Relaxed structures from a DFT study of La in place of Al at the 180° domain wall on (21-30) in wurtzite AlN

They can include metastable forms and reference structures, such as a clean host or a free molecule. Learned potentials proposed many of the starting structures, and made any amorphous part.

The defect with the wall at one place (Al107LaN108), relaxed in r2SCAN+rVV10:
216
Lattice="9.9454 0 0 0 8.2116 0 -0.0002 2.931 27.5021" pbc="T T T"
N 2.639 0.239 0.391
N 7.609 0.243 0.4
Al 4.553 0.251 0.398
Al 9.522 0.251 0.414
N 0.154 1.982 0.733
Al 2.068 1.968 0.731
N 5.122 1.982 0.727
Al 7.036 1.971 0.734
N 2.635 5.527 1.409
Al 4.554 5.529 1.417
N 7.606 5.529 1.413
Al 9.525 5.531 1.425
N 0.167 7.276 1.732
Al 2.051 7.271 1.715
N 5.137 7.277 1.724
Al 7.021 7.272 1.718
N 2.649 2.59 2.399
Al 4.538 2.588 2.394
N 7.621 2.592 2.401
Al 9.511 2.589 2.397
N 0.164 4.339 2.738
Al 2.053 4.345 2.729
N 5.135 4.34 2.735
Al 7.025 4.346 2.731
N 2.645 7.868 3.409
Al 4.539 7.869 3.413
N 7.616 7.868 3.411
Al 9.512 7.869 3.417
N 0.158 1.414 3.748
Al 2.055 1.412 3.748
N 5.131 1.414 3.747
Al 7.027 1.413 3.749
N 2.645 4.931 4.421
Al 4.54 4.93 4.425
N 7.617 4.932 4.423
Al 9.513 4.93 4.426
N 0.159 6.688 4.756
Al 2.056 6.69 4.755
N 5.131 6.688 4.756
Al 7.028 6.69 4.756
N 2.645 2.001 5.438
Al 4.542 1.999 5.438
N 7.617 2.001 5.438
Al 9.515 2 5.438
N 0.159 3.757 5.77
Al 2.054 3.759 5.768
N 5.131 3.758 5.771
Al 7.027 3.759 5.769
N 2.645 7.276 6.445
Al 4.541 7.278 6.444
N 7.617 7.277 6.444
Al 9.513 7.278 6.441
N 0.158 0.821 6.783
Al 2.053 0.82 6.78
N 5.131 0.822 6.786
Al 7.026 0.821 6.781
N 2.65 4.349 7.457
Al 4.539 4.343 7.464
Al 9.512 4.344 7.461
N 7.622 4.35 7.458
N 0.163 6.099 7.784
Al 2.052 6.101 7.797
N 5.134 6.099 7.792
Al 7.022 6.102 7.795
N 2.652 1.41 8.471
Al 4.537 1.416 8.48
N 7.624 1.413 8.471
Al 9.51 1.417 8.477
N 0.152 3.159 8.775
Al 2.07 3.158 8.774
N 5.12 3.161 8.784
Al 7.039 3.159 8.775
Al 9.521 6.723 9.444
N 2.638 6.706 9.463
Al 4.552 6.72 9.46
N 7.607 6.712 9.457
N 0.155 8.447 9.797
Al 2.068 8.436 9.798
N 5.122 8.449 9.805
Al 7.036 8.44 9.797
Al 0.251 3.769 10.545
N 2.166 3.758 10.552
Al 5.224 3.77 10.559
N 7.137 3.76 10.551
Al 2.743 5.487 10.888
N 4.653 5.5 10.885
Al 7.711 5.491 10.88
N 9.626 5.5 10.854
Al 0.247 9.048 11.573
N 2.168 9.046 11.575
Al 5.223 9.05 11.583
N 7.14 9.049 11.572
Al 2.753 2.579 11.877
N 4.639 2.586 11.889
Al 7.724 2.581 11.874
N 9.608 2.582 11.865
Al 0.273 6.112 12.503
Al 5.237 6.107 12.549
N 7.122 6.11 12.544
N 2.16 6.111 12.556
N 9.613 7.846 12.881
Al 2.754 7.864 12.896
N 4.641 7.858 12.903
Al 7.72 7.861 12.888
Al 0.258 3.171 13.553
N 2.156 3.173 13.575
Al 5.237 3.178 13.583
N 7.134 3.177 13.575
N 9.623 4.944 13.824
Al 2.744 4.931 13.911
N 4.637 4.936 13.906
Al 7.728 4.939 13.894
Al 0.268 8.421 14.57
N 2.161 8.441 14.598
Al 5.234 8.447 14.594
N 7.13 8.445 14.582
N 9.621 1.946 14.864
Al 2.745 1.995 14.925
N 4.639 1.993 14.925
Al 7.723 1.988 14.917
Al 0.25 5.519 15.505
N 2.162 5.509 15.624
Al 5.247 5.543 15.579
N 7.115 5.555 15.565
Al 7.724 7.288 15.945
Al 2.739 7.279 15.965
N 4.633 7.285 15.958
N 9.632 7.278 15.966
Al 0.252 2.571 16.524
N 7.115 2.545 16.612
N 2.164 2.608 16.627
Al 5.246 2.558 16.617
N 9.474 4.254 16.615
Al 2.882 4.338 16.935
N 4.758 4.339 16.928
Al 7.638 4.327 16.888
Al 5.25 7.895 17.635
N 7.125 7.894 17.62
N 2.159 7.862 17.673
Al 0.249 7.965 17.657
Al 2.733 9.643 18.001
N 4.627 9.639 17.997
Al 7.733 9.639 17.99
N 9.638 9.734 17.985
La 0.264 4.911 18.657
N 2.595 4.929 18.676
Al 5.223 4.931 18.677
N 7.209 4.926 18.674
Al 2.877 6.733 19.026
N 4.757 6.742 19.029
Al 7.648 6.769 19.037
N 9.492 7.033 19.086
N 2.157 10.224 19.709
Al 5.25 10.168 19.702
N 7.125 10.151 19.697
Al 0.242 10.147 19.773
Al 2.88 3.732 20.073
N 4.759 3.727 20.078
Al 7.643 3.706 20.107
N 9.482 3.547 20.315
N 2.167 7.264 20.704
Al 0.256 7.318 20.771
Al 5.248 7.286 20.757
N 7.119 7.278 20.772
Al 2.741 9.036 21.072
N 4.633 9.036 21.077
Al 7.736 9.028 21.088
N 9.627 9.024 21.159
N 2.165 4.327 21.729
Al 0.252 4.288 21.837
Al 5.248 4.342 21.782
N 7.117 4.347 21.796
Al 2.741 6.094 22.077
N 4.635 6.098 22.086
Al 7.728 6.095 22.095
N 9.633 6.078 22.085
Al 0.264 9.626 22.819
N 2.163 9.618 22.773
Al 5.233 9.624 22.77
N 7.131 9.626 22.774
Al 2.751 3.165 23.109
N 4.64 3.167 23.117
Al 7.73 3.167 23.127
N 9.623 3.156 23.201
Al 0.262 6.681 23.788
N 2.159 6.681 23.773
Al 5.238 6.686 23.778
N 7.137 6.684 23.787
Al 2.755 8.438 24.116
N 4.65 8.443 24.12
Al 7.723 8.442 24.122
N 9.619 8.432 24.145
N 2.161 3.76 24.802
Al 5.237 3.753 24.809
N 7.125 3.759 24.813
Al 0.272 3.755 24.855
Al 2.756 5.513 25.137
N 4.644 5.511 25.132
Al 7.725 5.511 25.145
N 9.616 5.511 25.146
Al 0.269 9.034 25.834
N 2.155 9.03 25.808
Al 5.242 9.038 25.818
N 7.127 9.034 25.814
Al 2.741 10.777 26.118
N 4.657 10.78 26.127
Al 7.712 10.78 26.128
N 9.633 10.775 26.155
Al 0.253 6.133 26.811
N 2.168 6.117 26.804
Al 5.226 6.131 26.802
N 7.139 6.119 26.809
Al 2.741 7.847 27.137
Al 7.712 7.848 27.142
N 4.653 7.859 27.142
N 9.626 7.857 27.155

The defect with the wall at one place (Al107LaN108), relaxed in r2SCAN+rVV10:
216
Lattice="9.9454 0 0 0 8.2116 0 -0.0002 2.931 27.5021" pbc="T T T"
N 2.649 0.242 0.357
N 7.619 0.239 0.358
Al 4.561 0.251 0.364
Al 9.534 0.25 0.351
N 0.159 1.982 0.659
Al 2.074 1.972 0.686
N 5.133 1.982 0.691
Al 7.043 1.968 0.694
N 2.645 5.53 1.378
Al 4.563 5.531 1.389
N 7.617 5.527 1.381
Al 9.538 5.529 1.379
N 0.177 7.275 1.671
Al 2.061 7.274 1.68
N 5.146 7.28 1.695
Al 7.032 7.272 1.683
Al 9.512 2.593 2.309
N 2.663 2.592 2.35
Al 4.549 2.589 2.355
N 7.625 2.592 2.362
N 0.172 4.328 2.687
Al 2.065 4.342 2.694
N 5.144 4.34 2.709
Al 7.032 4.345 2.702
N 2.651 7.87 3.381
Al 4.548 7.871 3.389
N 7.629 7.866 3.381
Al 9.527 7.864 3.358
N 0.162 1.426 3.63
Al 2.057 1.421 3.699
N 5.148 1.418 3.712
Al 7.041 1.413 3.717
N 2.655 4.927 4.388
Al 4.551 4.928 4.4
N 7.624 4.922 4.404
Al 9.517 4.902 4.376
N 0.164 6.639 4.67
Al 2.062 6.682 4.722
N 5.147 6.686 4.731
Al 7.04 6.689 4.731
Al 9.534 2.001 5.311
N 2.669 2.037 5.371
Al 4.538 2.025 5.385
N 7.623 1.991 5.43
N 0.152 3.759 5.772
Al 2.061 3.77 5.751
N 5.152 3.767 5.765
Al 7.047 3.761 5.771
Al 9.532 7.264 6.331
N 0.31 0.736 6.422
N 2.67 7.239 6.418
Al 4.539 7.251 6.424
N 7.621 7.301 6.434
Al 2.146 0.809 6.693
N 5.027 0.821 6.735
Al 6.903 0.82 6.741
N 2.659 4.375 7.426
Al 4.535 4.376 7.441
N 7.626 4.344 7.479
Al 9.535 4.447 7.463
Al 2.052 6.122 7.796
N 5.158 6.12 7.803
Al 7.052 6.125 7.807
N 0.146 6.216 7.791
N 2.573 1.408 8.48
Al 4.559 1.413 8.483
N 7.192 1.411 8.482
La 9.522 1.394 8.465
N 5.028 3.223 8.835
Al 6.907 3.214 8.832
Al 2.136 3.251 8.843
N 0.292 3.516 8.892
N 2.66 6.633 9.503
Al 4.535 6.65 9.508
N 7.628 6.707 9.515
Al 9.543 6.629 9.579
Al 2.141 8.399 9.913
N 5.025 8.421 9.883
Al 6.905 8.426 9.878
N 0.303 8.24 10.121
N 7.618 3.746 10.51
N 2.666 3.76 10.578
Al 4.537 3.767 10.564
Al 9.528 3.8 10.577
Al 2.049 5.51 10.894
N 5.152 5.518 10.883
Al 7.044 5.518 10.878
N 0.157 5.506 10.964
N 7.62 9.021 11.534
N 2.667 9.041 11.602
Al 4.536 9.036 11.588
Al 9.532 8.981 11.643
N 0.152 2.56 11.89
Al 2.057 2.577 11.901
N 5.15 2.58 11.892
Al 7.043 2.576 11.883
N 2.654 6.108 12.581
Al 4.552 6.106 12.576
N 7.622 6.1 12.578
Al 9.52 6.108 12.625
Al 2.055 7.86 12.933
N 5.145 7.861 12.922
Al 7.034 7.859 12.914
N 0.162 7.849 13.006
N 2.648 3.166 13.593
Al 4.547 3.168 13.584
N 7.626 3.162 13.579
Al 9.522 3.163 13.593
Al 2.062 4.924 13.928
N 5.135 4.924 13.926
Al 7.03 4.919 13.922
N 0.166 4.914 13.951
Al 4.548 8.446 14.616
N 2.66 8.452 14.619
N 7.623 8.453 14.607
Al 9.512 8.448 14.66
N 5.141 1.993 14.938
Al 7.029 1.995 14.942
N 0.169 1.993 14.952
Al 2.06 1.993 14.951
N 2.658 5.516 15.621
Al 4.542 5.519 15.624
N 7.629 5.512 15.614
Al 9.516 5.516 15.64
Al 2.073 7.262 15.933
N 5.128 7.262 15.933
Al 7.043 7.259 15.924
N 0.152 7.257 15.961
N 2.646 2.601 16.616
Al 4.559 2.612 16.608
N 7.617 2.599 16.61
Al 9.531 2.615 16.617
Al 2.072 4.33 16.948
N 5.132 4.34 16.948
Al 7.044 4.328 16.943
N 0.159 4.339 16.961
Al 0.262 7.876 17.722
N 2.175 7.867 17.708
Al 5.232 7.875 17.706
N 7.145 7.863 17.699
Al 2.748 9.595 18.042
N 4.662 9.606 18.036
Al 7.717 9.592 18.039
N 9.631 9.606 18.041
Al 0.259 4.943 18.733
N 2.178 4.942 18.721
Al 5.23 4.942 18.725
N 7.149 4.94 18.717
Al 2.764 6.685 19.026
N 4.648 6.689 19.032
Al 7.733 6.684 19.023
N 9.618 6.689 19.04
Al 0.274 10.213 19.705
N 2.163 10.216 19.709
Al 5.247 10.212 19.702
N 7.136 10.214 19.707
Al 2.76 3.758 20.039
N 4.649 3.752 20.043
Al 7.731 3.758 20.037
N 9.621 3.752 20.046
Al 0.273 7.282 20.725
N 2.168 7.281 20.719
Al 5.245 7.281 20.721
N 7.14 7.28 20.716
Al 2.757 9.037 21.057
N 4.654 9.038 21.055
Al 7.73 9.036 21.056
N 9.626 9.038 21.056
Al 0.272 4.343 21.734
N 2.167 4.344 21.731
Al 5.244 4.343 21.733
N 7.139 4.344 21.73
Al 2.757 6.103 22.064
N 4.654 6.101 22.064
Al 7.728 6.102 22.063
N 9.625 6.101 22.064
Al 0.27 9.624 22.746
N 2.167 9.625 22.746
Al 5.242 9.623 22.746
N 7.14 9.625 22.746
Al 2.758 3.172 23.077
N 4.653 3.17 23.08
Al 7.731 3.171 23.076
N 9.626 3.17 23.078
Al 0.271 6.691 23.749
N 2.168 6.689 23.753
Al 5.244 6.69 23.752
N 7.139 6.689 23.753
Al 2.759 8.445 24.089
N 4.654 8.446 24.094
Al 7.732 8.444 24.088
N 9.627 8.445 24.091
Al 0.272 3.756 24.769
N 2.163 3.763 24.766
Al 5.245 3.756 24.772
N 7.135 3.762 24.765
Al 2.762 5.515 25.103
N 4.651 5.511 25.1
Al 7.733 5.514 25.105
N 9.621 5.511 25.092
Al 0.275 9.041 25.785
N 2.161 9.037 25.779
Al 5.248 9.04 25.788
N 7.132 9.034 25.78
Al 2.746 10.784 26.083
N 4.665 10.785 26.092
Al 7.715 10.782 26.082
N 9.633 10.783 26.083
Al 0.264 6.136 26.752
N 2.178 6.125 26.765
Al 5.232 6.132 26.768
N 7.146 6.119 26.771
Al 7.717 7.848 27.106
Al 2.749 7.852 27.105
N 4.663 7.861 27.114
N 9.63 7.86 27.105

The defect with the wall at one place (Al107LaN108), relaxed in r2SCAN+rVV10:
216
Lattice="9.9454 0 0 0 8.2116 0 -0.0002 2.931 27.5021" pbc="T T T"
N 2.643 0.241 0.373
N 7.615 0.242 0.374
Al 4.556 0.252 0.379
Al 9.528 0.252 0.379
N 0.156 1.981 0.71
Al 2.07 1.97 0.714
N 5.128 1.981 0.711
Al 7.042 1.97 0.714
N 2.64 5.529 1.391
Al 4.559 5.53 1.398
N 7.612 5.529 1.391
Al 9.531 5.531 1.396
N 0.17 7.277 1.702
Al 2.055 7.272 1.695
N 5.143 7.277 1.704
Al 7.027 7.272 1.696
N 2.654 2.59 2.381
Al 4.543 2.587 2.376
N 7.626 2.59 2.381
Al 9.516 2.588 2.373
N 0.169 4.34 2.707
Al 2.059 4.346 2.708
N 5.141 4.339 2.715
Al 7.03 4.345 2.708
N 2.65 7.866 3.39
Al 4.545 7.867 3.395
N 7.622 7.867 3.39
Al 9.518 7.868 3.391
N 0.165 1.411 3.722
Al 2.061 1.411 3.729
N 5.137 1.412 3.729
Al 7.033 1.41 3.73
N 2.653 4.932 4.4
Al 4.547 4.93 4.404
N 7.623 4.932 4.399
Al 9.519 4.932 4.391
N 0.165 6.688 4.734
Al 2.063 6.689 4.738
N 5.137 6.687 4.741
Al 7.035 6.69 4.738
N 2.652 1.997 5.42
Al 4.55 1.996 5.42
N 7.624 1.998 5.42
Al 9.522 1.996 5.412
N 0.168 3.756 5.722
Al 2.062 3.757 5.744
N 5.139 3.756 5.747
Al 7.032 3.757 5.742
N 2.652 7.274 6.432
Al 4.549 7.275 6.432
N 7.623 7.274 6.431
Al 9.52 7.276 6.423
N 0.161 0.819 6.76
Al 2.056 0.819 6.763
N 5.142 0.819 6.769
Al 7.037 0.82 6.768
Al 4.548 4.343 7.436
N 7.627 4.347 7.429
Al 9.518 4.341 7.402
N 2.665 4.351 7.432
N 0.168 6.083 7.762
Al 2.057 6.096 7.78
N 5.142 6.095 7.785
Al 7.032 6.098 7.783
N 2.666 1.406 8.454
Al 4.547 1.41 8.462
N 7.629 1.413 8.468
Al 9.519 1.417 8.461
N 0.189 3.167 8.686
Al 2.095 3.157 8.749
N 5.115 3.16 8.759
Al 7.037 3.167 8.752
N 7.624 6.703 9.448
Al 9.533 6.694 9.43
N 2.635 6.689 9.458
Al 4.544 6.703 9.454
N 0.191 8.4 9.729
Al 2.091 8.429 9.777
N 5.115 8.433 9.788
Al 7.034 8.426 9.787
Al 0.226 3.777 10.438
Al 5.228 3.797 10.525
N 7.107 3.808 10.512
N 2.156 3.747 10.557
Al 2.716 5.489 10.906
N 4.628 5.506 10.905
Al 7.713 5.507 10.895
N 9.637 5.506 10.908
N 9.451 2.488 11.502
Al 0.223 9.03 11.469
Al 5.223 9.018 11.573
N 7.107 9.008 11.569
N 2.163 9.068 11.566
Al 2.871 2.572 11.842
N 4.738 2.578 11.848
Al 7.634 2.564 11.795
N 7.115 6.143 12.544
N 2.147 6.108 12.594
Al 5.245 6.137 12.553
Al 0.246 6.21 12.575
Al 2.724 7.887 12.915
N 4.612 7.874 12.922
Al 7.726 7.884 12.913
N 9.624 7.973 12.908
La 0.252 3.156 13.556
N 2.578 3.173 13.592
Al 5.219 3.175 13.598
N 7.205 3.171 13.59
Al 2.869 4.973 13.947
N 4.75 4.984 13.95
Al 7.642 5.011 13.959
N 9.487 5.275 14.005
Al 5.243 8.411 14.626
N 7.118 8.396 14.621
N 2.15 8.466 14.628
Al 0.238 8.393 14.694
Al 2.868 1.977 14.988
N 4.75 1.97 14.995
Al 7.64 1.951 15.024
N 9.482 1.798 15.226
N 2.161 5.507 15.624
Al 5.242 5.528 15.677
N 7.113 5.521 15.692
Al 0.251 5.561 15.69
Al 2.735 7.279 15.991
N 4.627 7.278 15.997
Al 7.73 7.271 16.009
N 9.621 7.268 16.076
N 2.161 2.57 16.649
Al 5.243 2.585 16.7
N 7.113 2.59 16.714
Al 0.249 2.534 16.752
Al 2.737 4.338 16.997
N 4.63 4.341 17.007
Al 7.723 4.338 17.015
N 9.628 4.322 17.004
Al 0.261 7.87 17.735
N 2.158 7.861 17.691
Al 5.229 7.866 17.688
N 7.126 7.868 17.694
Al 2.745 9.619 18.031
N 4.636 9.62 18.036
Al 7.724 9.62 18.049
N 9.618 9.61 18.116
Al 0.259 4.924 18.708
N 2.156 4.926 18.693
Al 5.234 4.929 18.699
N 7.133 4.929 18.707
Al 2.749 6.685 19.04
N 4.645 6.687 19.038
Al 7.718 6.689 19.045
N 9.615 6.677 19.062
N 2.162 10.211 19.724
Al 5.232 10.208 19.725
N 7.126 10.209 19.735
Al 0.267 10.21 19.768
Al 2.75 3.758 20.052
N 4.645 3.758 20.052
Al 7.719 3.756 20.059
N 9.617 3.758 20.066
Al 0.261 7.272 20.745
N 2.159 7.275 20.731
Al 5.235 7.275 20.731
N 7.131 7.277 20.735
Al 2.751 9.033 21.073
N 4.645 9.032 21.073
Al 7.721 9.033 21.079
N 9.618 9.027 21.098
N 2.16 4.345 21.743
Al 5.235 4.343 21.744
N 7.131 4.345 21.748
Al 0.263 4.346 21.752
Al 2.75 6.102 22.082
N 4.646 6.101 22.081
Al 7.721 6.101 22.085
N 9.618 6.099 22.092
Al 0.263 9.62 22.777
N 2.161 9.623 22.763
Al 5.235 9.621 22.763
N 7.131 9.623 22.768
Al 2.752 3.171 23.091
N 4.646 3.17 23.093
Al 7.724 3.17 23.094
N 9.62 3.169 23.099
Al 0.264 6.689 23.776
N 2.161 6.687 23.772
Al 5.237 6.689 23.77
N 7.133 6.688 23.774
Al 2.753 8.443 24.107
N 4.648 8.444 24.111
Al 7.725 8.443 24.109
N 9.62 8.443 24.12
Al 0.267 3.756 24.791
N 2.157 3.761 24.781
Al 5.239 3.755 24.787
N 7.129 3.761 24.783
Al 2.755 5.512 25.124
N 4.644 5.509 25.118
Al 7.727 5.512 25.125
N 9.616 5.509 25.122
Al 0.271 9.04 25.809
N 2.155 9.035 25.797
Al 5.242 9.04 25.804
N 7.127 9.035 25.798
Al 2.74 10.783 26.099
N 4.658 10.784 26.107
Al 7.712 10.782 26.101
N 9.631 10.784 26.108
Al 0.256 6.13 26.787
N 2.17 6.119 26.789
Al 5.228 6.13 26.786
N 7.141 6.118 26.79
Al 2.743 7.848 27.121
Al 7.714 7.848 27.121
N 4.655 7.859 27.125
N 9.627 7.858 27.126

The defect with the wall at one place (Al107LaN108), relaxed in r2SCAN+rVV10:
216
Lattice="9.9454 0 0 0 8.2116 0 -0.0002 2.931 27.5021" pbc="T T T"
N 2.64 0.242 0.373
N 7.612 0.243 0.373
Al 4.553 0.253 0.378
Al 9.526 0.253 0.379
N 0.153 1.982 0.71
Al 2.067 1.97 0.713
N 5.125 1.983 0.709
Al 7.039 1.97 0.712
N 2.637 5.529 1.391
Al 4.555 5.531 1.397
N 7.608 5.53 1.389
Al 9.527 5.532 1.397
N 0.167 7.278 1.702
Al 2.051 7.272 1.696
N 5.139 7.278 1.703
Al 7.024 7.273 1.694
N 2.65 2.592 2.38
Al 4.538 2.589 2.373
N 7.622 2.592 2.379
Al 9.511 2.589 2.372
N 0.165 4.341 2.71
Al 2.054 4.347 2.71
N 5.136 4.341 2.714
Al 7.025 4.347 2.706
N 2.645 7.867 3.391
Al 4.54 7.869 3.394
N 7.617 7.868 3.388
Al 9.513 7.869 3.392
N 0.159 1.412 3.722
Al 2.055 1.412 3.728
N 5.132 1.414 3.725
Al 7.028 1.412 3.725
N 2.646 4.933 4.403
Al 4.54 4.934 4.401
N 7.618 4.936 4.395
Al 9.513 4.934 4.394
N 0.159 6.69 4.737
Al 2.057 6.691 4.74
N 5.131 6.691 4.739
Al 7.029 6.693 4.735
N 2.646 1.999 5.416
Al 4.542 1.999 5.414
N 7.617 2.002 5.413
Al 9.514 1.997 5.409
N 0.162 3.754 5.726
Al 2.056 3.757 5.75
N 5.13 3.758 5.743
Al 7.025 3.76 5.737
N 2.644 7.278 6.436
Al 4.543 7.279 6.432
N 7.617 7.281 6.427
Al 9.516 7.278 6.429
N 0.156 0.826 6.759
Al 2.05 0.827 6.764
N 5.134 0.826 6.763
Al 7.031 0.827 6.762
N 2.644 4.342 7.442
Al 4.534 4.35 7.427
N 7.618 4.348 7.419
Al 9.515 4.344 7.4
N 0.156 6.089 7.77
Al 2.051 6.095 7.78
N 5.13 6.102 7.782
Al 7.026 6.101 7.77
N 2.649 1.416 8.454
Al 4.536 1.414 8.452
N 7.624 1.422 8.458
Al 9.52 1.41 8.461
N 0.168 3.18 8.737
Al 2.059 3.171 8.806
N 5.125 3.17 8.764
Al 7.004 3.178 8.76
N 2.646 6.667 9.483
Al 4.527 6.696 9.474
N 7.629 6.698 9.457
Al 9.516 6.671 9.466
N 0.19 8.391 9.731
Al 2.095 8.427 9.77
N 5.106 8.441 9.776
Al 7.033 8.437 9.77
Al 4.61 3.807 10.443
N 7.522 3.824 10.421
Al 9.436 3.801 10.355
N 2.679 3.758 10.482
N 0.14 5.496 10.838
Al 2.07 5.48 10.827
N 5.107 5.549 10.82
Al 7.017 5.548 10.798
Al 0.24 9.02 11.472
N 9.466 2.452 11.56
Al 5.235 9.017 11.564
N 7.112 8.994 11.557
N 2.175 9.055 11.563
Al 7.606 2.549 11.818
Al 2.904 2.53 11.885
N 4.8 2.579 11.858
N 2.165 6.1 12.613
N 7.132 6.149 12.569
Al 0.234 6.212 12.605
Al 5.237 6.153 12.595
Al 2.732 7.869 12.914
N 4.615 7.884 12.924
Al 7.739 7.878 12.908
N 9.633 7.968 12.911
La 0.263 3.16 13.556
N 2.59 3.161 13.595
Al 5.24 3.176 13.599
N 7.21 3.174 13.596
Al 2.876 4.965 13.94
N 4.75 4.978 13.953
Al 7.651 5.013 13.955
N 9.488 5.27 14.014
Al 5.253 8.416 14.629
N 7.127 8.398 14.618
N 2.158 8.461 14.628
Al 0.246 8.393 14.697
Al 7.651 1.95 15.027
Al 2.876 1.969 14.995
N 4.758 1.973 14.998
N 9.49 1.795 15.229
N 2.168 5.5 15.623
Al 5.248 5.526 15.681
N 7.118 5.519 15.692
Al 0.259 5.557 15.694
Al 2.741 7.273 15.99
N 4.633 7.277 15.995
Al 7.735 7.27 16.006
N 9.628 7.265 16.076
N 2.167 2.567 16.651
Al 5.25 2.584 16.702
N 7.12 2.589 16.715
Al 0.254 2.531 16.754
Al 2.742 4.334 16.998
N 4.635 4.339 17.009
Al 7.728 4.338 17.016
N 9.633 4.32 17.007
Al 0.266 7.868 17.736
N 2.163 7.857 17.69
Al 5.234 7.865 17.688
N 7.131 7.867 17.693
Al 2.75 9.616 18.032
N 4.641 9.618 18.037
Al 7.729 9.619 18.049
N 9.623 9.607 18.118
Al 0.263 4.922 18.709
N 2.16 4.924 18.694
Al 5.238 4.927 18.701
N 7.137 4.928 18.707
Al 2.753 6.683 19.04
N 4.649 6.686 19.038
Al 7.722 6.688 19.044
N 9.619 6.675 19.062
N 2.166 10.209 19.725
Al 5.236 10.206 19.726
N 7.129 10.208 19.735
Al 0.27 10.208 19.769
Al 2.753 3.757 20.053
N 4.648 3.756 20.053
Al 7.722 3.754 20.06
N 9.62 3.756 20.067
Al 0.264 7.271 20.746
N 2.162 7.274 20.731
Al 5.238 7.274 20.731
N 7.134 7.276 20.735
Al 2.754 9.031 21.074
N 4.648 9.03 21.074
Al 7.723 9.032 21.079
N 9.62 9.026 21.099
N 2.162 4.344 21.743
Al 5.237 4.342 21.744
N 7.133 4.344 21.748
Al 0.265 4.345 21.753
Al 2.752 6.101 22.082
N 4.648 6.1 22.081
Al 7.723 6.101 22.085
N 9.619 6.098 22.092
Al 0.265 9.619 22.778
N 2.162 9.622 22.764
Al 5.236 9.62 22.764
N 7.133 9.622 22.767
Al 2.752 3.17 23.091
N 4.647 3.169 23.093
Al 7.724 3.169 23.094
N 9.621 3.168 23.099
Al 0.265 6.689 23.776
N 2.161 6.687 23.772
Al 5.237 6.688 23.769
N 7.133 6.687 23.773
Al 2.754 8.443 24.107
N 4.648 8.444 24.111
Al 7.725 8.443 24.109
N 9.62 8.443 24.12
Al 0.266 3.755 24.791
N 2.156 3.761 24.781
Al 5.239 3.755 24.787
N 7.129 3.761 24.783
Al 2.755 5.512 25.124
N 4.643 5.509 25.118
Al 7.727 5.512 25.125
N 9.615 5.509 25.122
Al 0.27 9.04 25.809
N 2.154 9.035 25.797
Al 5.241 9.04 25.804
N 7.126 9.036 25.798
Al 2.738 10.783 26.099
N 4.657 10.784 26.107
Al 7.71 10.783 26.1
N 9.63 10.784 26.109
Al 0.254 6.131 26.787
N 2.168 6.119 26.789
Al 5.226 6.131 26.784
N 7.139 6.119 26.789
Al 2.74 7.848 27.121
Al 7.712 7.848 27.12
N 4.653 7.859 27.125
N 9.625 7.858 27.127
